Relaxed surfaces of Ba2ZnSb2 (Ibam)

Miller indices refer to the conventional cell with roughly a = 7.2 Å, b = 14.1 Å, c = 7.0 Å. A slab's termination, or an adsorbate's site, needn't be the most stable one. Unless it was free, the lattice is the bulk crystal's, which may come from another functional.

A (010) slab (8 Ba, 8 Sb and 4 Zn atoms), relaxed in r2SCAN:
20
Lattice="7.0122 0 0 0 7.2439 0 0 0 26.8141" pbc="T T F"
Ba 3.506 1.539 7.964
Ba 0 5.705 7.964
Sb 0 2.113 8.281
Sb 3.506 5.131 8.281
Zn 1.753 3.622 9.849
Zn 5.259 3.622 9.849
Sb 3.506 2.135 11.412
Sb 0 5.109 11.412
Ba 0 1.477 11.791
Ba 3.506 5.767 11.791
Ba 3.506 2.145 15.024
Ba 0 5.099 15.024
Sb 0 1.487 15.402
Sb 3.506 5.757 15.402
Zn 1.753 0 16.965
Zn 5.259 0 16.965
Sb 3.506 1.509 18.533
Sb 0 5.735 18.533
Ba 0 2.083 18.85
Ba 3.506 5.161 18.85

A (110) slab (8 Ba, 8 Sb and 4 Zn atoms), relaxed in r2SCAN:
20
Lattice="7.0122 0 0 3.5061 7.9913 0 0 0 27.8371" pbc="T T F"
Ba 7.012 0.637 8.112
Sb 3.506 0.635 8.665
Ba 7.012 5.328 9.79
Sb 3.506 5.949 10.118
Zn 5.304 7.981 10.744
Zn 8.72 7.981 10.744
Sb 7.012 2.085 11.269
Ba 3.506 2.73 11.601
Sb 7.012 7.284 12.798
Ba 3.506 7.237 13.497
Ba 7.012 4.038 14.34
Sb 3.506 3.99 15.039
Ba 3.506 0.553 16.236
Sb 7.012 1.199 16.568
Zn 1.798 3.293 17.093
Zn 5.214 3.293 17.093
Sb 7.012 5.326 17.719
Ba 3.506 5.947 18.047
Sb 3.506 2.648 19.172
Ba 7.012 2.646 19.725

A (130) slab (12 Ba, 12 Sb and 6 Zn atoms), relaxed in r2SCAN:
30
Lattice="7.0122 0 0 3.5061 12.9927 0 0 0 29.3444" pbc="T T F"
Ba 7.012 5.656 8.09
Sb 3.506 5.781 8.632
Sb 7.012 8.283 10.261
Ba 3.506 8.907 10.284
Zn 1.768 6.156 10.762
Zn 5.245 6.156 10.762
Sb 7.012 4.064 11.128
Ba 3.506 3.373 11.163
Ba 7.012 11.297 12.037
Sb 3.506 11.633 12.559
Sb 3.506 6.515 12.894
Ba 7.012 6.808 13.543
Ba 7.012 1.963 14.015
Sb 3.506 1.203 14.069
Zn 5.185 12.116 14.672
Zn 8.839 12.116 14.672
Ba 3.506 9.277 15.33
Sb 7.012 10.037 15.275
Ba 3.506 4.432 15.801
Sb 7.012 4.725 16.45
Sb 3.506 12.599 16.785
Ba 7.012 12.935 17.307
Sb 3.506 7.176 18.217
Ba 7.012 7.866 18.182
Zn 1.738 5.084 18.582
Zn 5.274 5.084 18.582
Ba 7.012 2.333 19.06
Sb 3.506 2.957 19.084
Sb 7.012 5.459 20.713
Ba 3.506 5.584 21.254

A (120) slab (20 Ba, 20 Sb and 10 Zn atoms), relaxed in r2SCAN:
50
Lattice="7.0122 0 0 0 20.3191 0 0 0 31.7343" pbc="T T F"
Ba 3.506 12.858 8.162
Sb 0 12.877 8.716
Ba 0 4.993 10.652
Ba 0 10.022 10.733
Sb 3.506 10.703 10.827
Sb 3.506 15.006 10.808
Zn 1.739 12.822 10.879
Zn 5.273 12.822 10.879
Ba 0 15.613 10.947
Sb 3.506 5.158 11.182
Sb 0 12.75 13.043
Ba 3.506 17.629 13.117
Sb 0 7.368 13.178
Ba 3.506 2.386 13.289
Ba 3.506 8.091 13.274
Sb 0 3.082 13.404
Zn 1.8 5.214 13.357
Zn 5.212 5.214 13.357
Ba 3.506 12.905 13.733
Sb 0 17.864 13.697
Sb 3.506 5.196 15.526
Ba 0 10.137 15.527
Sb 3.506 20.055 15.704
Ba 0 0.489 15.816
Ba 0 15.006 15.918
Zn 1.681 17.907 15.867
Zn 5.331 17.907 15.867
Sb 3.506 15.759 16.03
Ba 0 5.358 16.207
Sb 3.506 10.299 16.209
Ba 3.506 2.59 18.001
Sb 0 17.95 18.037
Sb 0 12.413 18.33
Zn 1.8 10.281 18.378
Zn 5.212 10.281 18.378
Ba 3.506 13.109 18.446
Ba 3.506 7.404 18.46
Sb 0 8.127 18.557
Ba 3.506 18.185 18.617
Sb 0 2.745 18.691
Sb 3.506 10.337 20.553
Ba 0 20.201 20.787
Sb 3.506 0.489 20.926
Zn 1.739 2.673 20.855
Zn 5.273 2.673 20.855
Sb 3.506 4.792 20.908
Ba 0 5.473 21.001
Ba 0 10.502 21.082
Sb 0 2.618 23.018
Ba 3.506 2.637 23.572
